Relaxed crystal structures

Cu2CdGeO4 (Pmn21), relaxed in HSE06:
{"group": "Pmn2_1", "cell": {"a": 6.654, "b": 5.553, "c": 5.601}, "sites": [["Cu", "4b", 0.289, 0.1851, 0], ["Cd", "2a", 0, 0.3244, 0.4863], ["Ge", "2a", 0, 0.6763, 0.9635], ["O", "2a", 0, 0.3734, 0.8729], ["O", "2a", 0, 0.6785, 0.277], ["O", "4b", 0.2162, 0.8273, 0.8568]]}

Cu2CdBS3Br (Pmn21), relaxed in HSE06:
{"group": "Pmn2_1", "cell": {"a": 7.358, "b": 6.319, "c": 6.644}, "sites": [["Cu", "4b", 0.218, 0.1698, 0], ["Cd", "2a", 0, 0.3367, 0.4821], ["B", "2a", 0, 0.6816, 0.8681], ["S", "2a", 0, 0.391, 0.8622], ["Br", "2a", 0, 0.7138, 0.3116], ["S", "4b", 0.211, 0.8367, 0.8411]]}

Cu2ZnBSe3Cl (Pmn21), relaxed in HSE06:
{"group": "Pmn2_1", "cell": {"a": 7.332, "b": 6.59, "c": 6.742}, "sites": [["Cu", "4b", 0.2342, 0.1755, 0], ["Zn", "2a", 0, 0.3612, 0.4798], ["B", "2a", 0, 0.6793, 0.8736], ["Se", "2a", 0, 0.3819, 0.8473], ["Cl", "2a", 0, 0.6819, 0.345], ["Se", "4b", 0.2296, 0.8334, 0.8589]]}

Cu3VO4 (Pmn21), relaxed in HSE06:
{"group": "Pmn2_1", "cell": {"a": 6.236, "b": 5.386, "c": 5.605}, "sites": [["Cu", "4b", 0.2938, 0.2, 0], ["Cu", "2a", 0, 0.2923, 0.5216], ["V", "2a", 0, 0.6762, 0.947], ["O", "2a", 0, 0.3664, 0.8663], ["O", "2a", 0, 0.6949, 0.2484], ["O", "4b", 0.2315, 0.8238, 0.8483]]}

Na2CuVO4 (Pmn21), relaxed in HSE06:
{"group": "Pmn2_1", "cell": {"a": 6.581, "b": 6.03, "c": 5.483}, "sites": [["Na", "4b", 0.2486, 0.182, 0], ["Cu", "2a", 0, 0.3074, 0.4919], ["V", "2a", 0, 0.6628, 1.0065], ["O", "2a", 0, 0.412, 0.8679], ["O", "2a", 0, 0.63, 0.312], ["O", "4b", 0.2161, 0.8082, 0.9249]]}

Li2CuVO4 (Pmn21), relaxed in HSE06:
{"group": "Pmn2_1", "cell": {"a": 6.321, "b": 5.424, "c": 5.113}, "sites": [["Li", "4b", 0.2493, 0.1677, 0], ["Cu", "2a", 0, 0.3227, 0.5077], ["V", "2a", 0, 0.6725, 1.0043], ["O", "2a", 0, 0.3701, 0.9068], ["O", "2a", 0, 0.69, 0.3361], ["O", "4b", 0.2194, 0.8217, 0.8872]]}

KCu2VO4 (Pmn21), relaxed in HSE06:
{"group": "Pmn2_1", "cell": {"a": 6.74, "b": 8.188, "c": 5.332}, "sites": [["Cu", "4b", 0.2646, 0.0089, 0.25], ["K", "2a", 0, 0.413, 0.5124], ["V", "2a", 0, 0.7403, 0.103], ["O", "2a", 0, 0.5546, 0.9907], ["O", "2a", 0, 0.7255, 0.4064], ["O", "4b", 0.2258, 0.8461, 0.0129]]}

Cu2ZnBSe3Cl (Pmn21), relaxed in HSE06:
{"group": "Pmn2_1", "cell": {"a": 7.404, "b": 6.981, "c": 6.298}, "sites": [["Cu", "4b", 0.2635, 0.1514, 0], ["Zn", "2a", 0, 0.3443, 0.5036], ["B", "2a", 0, 0.7489, 0.0261], ["Cl", "2a", 0, 0.332, 0.871], ["Se", "2a", 0, 0.6777, 0.3292], ["Se", "4b", 0.2257, 0.822, 0.8808]]}

Cu2ZnBSe3Br (Pmn21), relaxed in HSE06:
{"group": "Pmn2_1", "cell": {"a": 7.403, "b": 6.633, "c": 6.775}, "sites": [["Cu", "4b", 0.2273, 0.1718, 0], ["Zn", "2a", 0, 0.3531, 0.4791], ["B", "2a", 0, 0.6771, 0.873], ["Se", "2a", 0, 0.3813, 0.844], ["Br", "2a", 0, 0.6859, 0.3272], ["Se", "4b", 0.2274, 0.8329, 0.8553]]}

Rb2CuVO4 (Pmn21), relaxed in HSE06:
{"group": "Pmn2_1", "cell": {"a": 9.595, "b": 6.715, "c": 5.889}, "sites": [["Rb", "4b", 0.2331, 0.205, 0.959], ["Cu", "2a", 0, 0.5108, 0.5743], ["V", "2a", 0, 0.6781, 0.0129], ["O", "2a", 0, 0.4452, 0.8696], ["O", "2a", 0, 0.6199, 0.298], ["O", "4b", 0.1433, 0.8086, 0.9528]]}

LiCu2VO4 (Pmn21), relaxed in HSE06:
{"group": "Pmn2_1", "cell": {"a": 6.253, "b": 5.576, "c": 5.245}, "sites": [["Cu", "4b", 0.2397, 0.1616, 0], ["Li", "2a", 0, 0.3398, 0.4905], ["V", "2a", 0, 0.6699, 0.9934], ["O", "2a", 0, 0.3857, 0.8687], ["O", "2a", 0, 0.6569, 0.3183], ["O", "4b", 0.2284, 0.8139, 0.8889]]}
